Relaxed structures: I41/amd MoB(001) on I41/amd WB(001)

5 cells of MoB(001) on 5 of WB(001), with [1-20] along [2-10]; the film is strained by +0.3% and +0.3% in the plane and −0.1% along its normal. The learned potential PET-MAD placed the film on the substrate, for up to three pairs of terminations. DFT then relaxed up to 6 Å on each side of the interface, with the rest of the substrate held and the rest of the film rigid, and the same atoms of each slab alone.

The interface (60 B, 30 Mo and 30 W atoms), relaxed in r2SCAN+rVV10:
120
Lattice="3.1234 6.2467 0 -6.2467 3.1234 0 0 0 38.4" pbc="T T F"
B -4.686 3.122 7.24
B -1.562 3.122 7.24
B 1.561 3.122 7.24
B -1.562 6.245 7.24
B 1.561 6.245 7.24
W -0.001 1.559 7.726
W -3.124 4.683 7.726
W -0.001 4.683 7.726
W -3.124 7.806 7.726
W -0.001 7.806 7.726
W -4.686 3.121 9.545
W -1.563 3.121 9.545
W 1.561 3.121 9.545
W -1.563 6.244 9.545
W 1.561 6.244 9.545
B -0.002 1.56 10.178
B -3.126 4.683 10.178
B -0.002 4.683 10.178
B -3.126 7.807 10.178
B -0.002 7.807 10.178
B -1.563 1.56 11.265
B -4.686 4.684 11.265
B -1.563 4.684 11.265
B 1.561 4.684 11.265
B -1.563 7.807 11.265
W -3.125 3.122 11.961
W -0.002 3.122 11.961
W -3.125 6.246 11.961
W -0.002 6.246 11.961
W 3.121 6.246 11.961
W -1.561 1.563 13.739
W -4.685 4.7 13.724
W -1.564 4.683 13.741
W 1.558 4.684 13.737
W -1.566 7.79 13.727
B -3.113 3.123 14.414
B 0.002 3.119 14.43
B -3.126 6.249 14.437
B -0.008 6.246 14.434
B 3.11 6.245 14.412
B -3.116 1.571 15.485
B -0.006 1.557 15.494
B -3.126 4.686 15.484
B -0.003 4.686 15.492
B -3.125 7.805 15.494
W -4.688 3.12 16.083
W -1.538 3.129 16.192
W 1.558 3.14 16.174
W -1.567 6.24 16.189
W 1.542 6.237 16.175
W -3.153 4.67 17.921
W 0.018 1.532 18.006
W -3.152 1.606 17.969
W -3.093 7.838 18.009
W -0.003 4.66 18.111
B -4.68 3.126 18.252
B -4.621 6.251 18.527
B 1.527 6.297 18.501
B -1.593 3.079 18.587
B -1.612 6.226 18.578
B -4.39 5.239 19.902
B -2.524 2.662 19.998
B 2.424 6.497 19.958
B -2.01 7.083 20.004
B -0.059 4.578 20.308
Mo -4.743 3.026 20.451
Mo -2.216 4.896 20.544
Mo 0.243 6.734 20.488
Mo -0.377 2.426 20.578
Mo 2.085 4.263 20.563
Mo -4.43 5.201 22.347
Mo -2.581 2.702 22.364
Mo 2.446 6.459 22.355
Mo -1.951 7.085 22.364
Mo -0.066 4.583 22.458
B -0.384 2.397 23.072
B -4.751 3.019 23.056
B 2.122 4.267 23.067
B -2.252 4.892 23.06
B 0.251 6.769 23.06
B 0.562 1.146 24.09
B -1.325 3.637 24.118
B 1.196 5.529 24.11
B -3.189 6.14 24.093
B -0.694 8.011 24.095
Mo -1.626 1.458 24.803
Mo 0.889 3.317 24.814
Mo -3.504 3.957 24.8
Mo -1.016 5.84 24.817
Mo -2.875 8.328 24.802
Mo 0.56 1.145 26.582
Mo -1.314 3.643 26.582
Mo 1.184 5.517 26.582
Mo -3.188 6.142 26.582
Mo -0.69 8.016 26.582
B -1.626 1.455 27.278
B 0.873 3.329 27.278
B -3.5 3.954 27.278
B -1.001 5.828 27.278
B -2.875 8.327 27.278
B -0.377 2.392 28.353
B -4.749 3.016 28.353
B 2.122 4.266 28.353
B -2.251 4.89 28.353
B 0.248 6.764 28.353
Mo -2.563 2.705 28.98
Mo -0.064 4.579 28.98
Mo -4.437 5.204 28.98
Mo 2.435 6.454 28.98
Mo -1.938 7.078 28.98
Mo -0.382 2.392 30.878
Mo -4.755 3.017 30.878
Mo 2.117 4.266 30.878
Mo -2.256 4.891 30.878
Mo 0.243 6.765 30.878
B -2.569 2.705 31.206
B -0.07 4.579 31.206
B -4.443 5.203 31.206
B 2.429 6.453 31.206
B -1.944 7.077 31.206

The strained slab of I41/amd MoB(001) alone (30 B and 30 Mo atoms), relaxed in r2SCAN+rVV10:
60
Lattice="3.1234 6.2467 0 -6.2467 3.1234 0 0 0 25.6" pbc="T T F"
B -2.507 2.789 7.245
B -0.008 4.663 7.245
B -4.381 5.288 7.245
B 2.491 6.537 7.245
B -1.882 7.162 7.245
Mo -0.32 2.477 7.656
Mo -4.693 3.102 7.656
Mo -2.194 4.976 7.656
Mo 0.304 6.85 7.656
Mo -4.068 7.474 7.656
Mo -2.507 2.789 9.505
Mo -0.008 4.663 9.505
Mo -4.381 5.288 9.505
Mo 2.49 6.537 9.505
Mo -1.882 7.162 9.505
B -0.32 2.477 10.161
B -4.693 3.101 10.16
B -2.194 4.975 10.16
B 0.304 6.849 10.161
B -4.069 7.474 10.161
B -1.257 3.726 11.22
B -5.63 4.351 11.22
B 1.241 5.6 11.22
B -3.131 6.225 11.22
B -0.633 8.099 11.22
Mo -1.57 1.539 11.916
Mo 0.929 3.413 11.916
Mo -3.444 4.038 11.916
Mo -0.945 5.912 11.916
Mo -2.819 8.411 11.916
Mo -1.257 3.726 13.69
Mo -5.63 4.351 13.69
Mo 1.241 5.6 13.69
Mo -3.132 6.225 13.69
Mo -0.633 8.099 13.69
B -1.569 1.538 14.386
B 0.93 3.412 14.386
B -3.443 4.037 14.386
B -0.944 5.911 14.386
B -2.819 8.409 14.386
B -0.32 2.474 15.461
B -4.692 3.099 15.461
B -2.194 4.973 15.461
B 0.305 6.847 15.461
B -4.068 7.472 15.461
Mo -2.506 2.788 16.088
Mo -0.007 4.662 16.088
Mo -4.38 5.287 16.088
Mo 2.491 6.536 16.088
Mo -1.881 7.161 16.088
Mo -0.325 2.475 17.986
Mo -4.698 3.1 17.986
Mo 2.174 4.349 17.986
Mo -2.199 4.974 17.986
Mo 0.299 6.848 17.986
B -2.512 2.787 18.314
B -0.013 4.661 18.314
B -4.386 5.286 18.314
B 2.486 6.535 18.314
B -1.887 7.16 18.314
